Relaxed crystal structures

LiAuF4 (P42/m), relaxed in r2SCAN+rVV10:
{"group": "P4_2/m", "cell": {"a": 3.974, "c": 10.357}, "sites": [["Li", "2e", 0, 0, 0.25], ["Au", "2c", 0, 0.5, 0], ["F", "8k", 0.24, 0.2555, 0.1318]]}

LiHF2 (R-3m), relaxed in r2SCAN+rVV10:
{"group": "R-3m", "cell": {"a": 2.935, "c": 13.094}, "sites": [["Li", "3a", 0, 0, 0], ["H", "3b", 0, 0, 0.5], ["F", "6c", 0, 0, 0.4134]]}

LiClF2 (R-3m), relaxed in r2SCAN+rVV10:
{"group": "R-3m", "cell": {"a": 3.288, "c": 16.861}, "sites": [["Li", "3a", 0, 0, 0], ["Cl", "3b", 0, 0, 0.5], ["F", "6c", 0, 0, 0.3879]]}

LiClF2 (C2/m), relaxed in r2SCAN+rVV10:
{"group": "C2/m", "cell": {"a": 5.612, "b": 3.302, "c": 6.036, "beta": 115.78}, "sites": [["Li", "2a", 0, 0, 0], ["Cl", "2c", 0, 0, 0.5], ["F", "4i", 0.2599, 0, 0.8301]]}

LiBrF2 (C2/m), relaxed in r2SCAN+rVV10:
{"group": "C2/m", "cell": {"a": 5.814, "b": 3.445, "c": 6.098, "beta": 114.56}, "sites": [["Li", "2a", 0, 0, 0], ["Br", "2c", 0, 0, 0.5], ["F", "4i", 0.269, 0, 0.8368]]}

Li2ClF3 (C2/m), relaxed in r2SCAN+rVV10:
{"group": "C2/m", "cell": {"a": 5.325, "b": 3.134, "c": 7.768, "beta": 94.88}, "sites": [["Li", "4i", 0.3142, 0, 0.8544], ["Cl", "2d", 0.5, 0, 0.5], ["F", "2a", 0, 0, 0], ["F", "4i", 0.6372, 0, 0.7331]]}

LiClF2 (C2), relaxed in r2SCAN:
{"group": "C2", "cell": {"a": 4.609, "b": 5.21, "c": 5.004, "beta": 97.7}, "sites": [["Li", "2a", 0, 0, 0], ["Cl", "2b", 0, 0.257, 0.5], ["F", "4c", 0.2667, 0.7471, 0.1614]]}

LiClF2 (C2), relaxed in r2SCAN+rVV10:
{"group": "C2", "cell": {"a": 4.344, "b": 5.307, "c": 4.873, "beta": 93.35}, "sites": [["Li", "2a", 0, 0, 0], ["Cl", "2b", 0, 0.2579, 0.5], ["F", "4c", 0.2526, 0.747, 0.1704]]}

LiBrF2 (C2), relaxed in r2SCAN:
{"group": "C2", "cell": {"a": 4.785, "b": 5.261, "c": 5.121, "beta": 96.5}, "sites": [["Li", "2a", 0, 0, 0], ["Br", "2b", 0, 0.268, 0.5], ["F", "4c", 0.2671, 0.7546, 0.1523]]}

LiClF2 (I-42d), relaxed in r2SCAN+rVV10:
{"group": "I-42d", "cell": {"a": 8.514, "c": 6.51}, "sites": [["Li", "8d", 0.9402, 0.25, 0.125], ["Cl", "8d", 0.4323, 0.25, 0.125], ["F", "16e", 0.0752, 0.1973, 0.9051]]}

LiClF2 (C2/c), relaxed in r2SCAN+rVV10:
{"group": "C2/c", "cell": {"a": 4.338, "b": 5.326, "c": 9.731, "beta": 93.37}, "sites": [["Li", "4e", 0, 0.2231, 0.25], ["Cl", "4b", 0.5, 0, 0.5], ["F", "8f", 0.2538, 0.9711, 0.3351]]}
